Relaxed crystal structures

BaTiO3 (Cmc21), relaxed in r2SCAN:
{"group": "Cmc2_1", "cell": {"a": 5.729, "b": 9.972, "c": 13.989}, "sites": [["Ba", "4a", 0, 0.0005, 0], ["Ba", "4a", 0, 0.325, 0.1533], ["Ba", "4a", 0, 0.3417, 0.8464], ["Ti", "4a", 0, 0.0156, 0.7508], ["Ti", "4a", 0, 0.3202, 0.4047], ["Ti", "4a", 0, 0.3473, 0.5969], ["O", "4a", 0, 0.1645, 0.668], ["O", "4a", 0, 0.166, 0.3301], ["O", "4a", 0, 0.4838, 0.5025], ["O", "8b", 0.224, 0.2599, 0.4971], ["O", "8b", 0.2461, 0.0828, 0.8293], ["O", "8b", 0.2496, 0.0826, 0.1685]]}

SrTiO3 (Ima2), relaxed in r2SCAN:
{"group": "Ima2", "cell": {"a": 7.818, "b": 5.526, "c": 5.533}, "sites": [["Sr", "4a", 0, 0, 0.5], ["Ti", "4b", 0.25, -0.0008, 0.0037], ["O", "4a", 0, 0, 0.9878], ["O", "4b", 0.25, 0.7338, 0.2215], ["O", "4b", 0.25, 0.267, 0.7546]]}

Ba2SrTi3O9 (P63/mmc), relaxed in r2SCAN:
{"group": "P6_3/mmc", "cell": {"a": 5.684, "c": 13.875}, "sites": [["Sr", "2b", 0, 0, 0.25], ["Ba", "4f", "1/3", "2/3", 0.0981], ["Ti", "2a", 0, 0, 0], ["Ti", "4f", "1/3", "2/3", 0.8461], ["O", "6h", 0.5163, 0.0326, 0.25], ["O", "12k", 0.8361, 0.6722, 0.0822]]}

Ba2SrTi3O9 (Cmc21), relaxed in r2SCAN:
{"group": "Cmc2_1", "cell": {"a": 5.684, "b": 9.88, "c": 13.892}, "sites": [["Sr", "4a", 0, 0.0016, 0], ["Ba", "4a", 0, 0.3266, 0.1517], ["Ba", "4a", 0, 0.3406, 0.8472], ["Ti", "4a", 0, 0.013, 0.7502], ["Ti", "4a", 0, 0.3218, 0.4042], ["Ti", "4a", 0, 0.345, 0.5961], ["O", "4a", 0, 0.164, 0.6658], ["O", "4a", 0, 0.163, 0.3314], ["O", "4a", 0, 0.4849, 0.5011], ["O", "8b", 0.2265, 0.2592, 0.4977], ["O", "8b", 0.2452, 0.0833, 0.8307], ["O", "8b", 0.2469, 0.0813, 0.1669]]}

SrTiO3 (I4cm), relaxed in r2SCAN:
{"group": "I4cm", "cell": {"a": 5.514, "c": 7.855}, "sites": [["Sr", "4b", 0.5, 0, 0.25], ["Ti", "4a", 0, 0, 0.0026], ["O", "4a", 0, 0, 0.2428], ["O", "8c", 0.2337, 0.7337, 0.9931]]}

SrTiO3 (R-3c), relaxed in r2SCAN:
{"group": "R-3c", "cell": {"a": 5.526, "c": 13.518}, "sites": [["Sr", "6a", 0, 0, 0.25], ["Ti", "6b", 0, 0, 0], ["O", "18e", 0.5184, 0, 0.25]]}
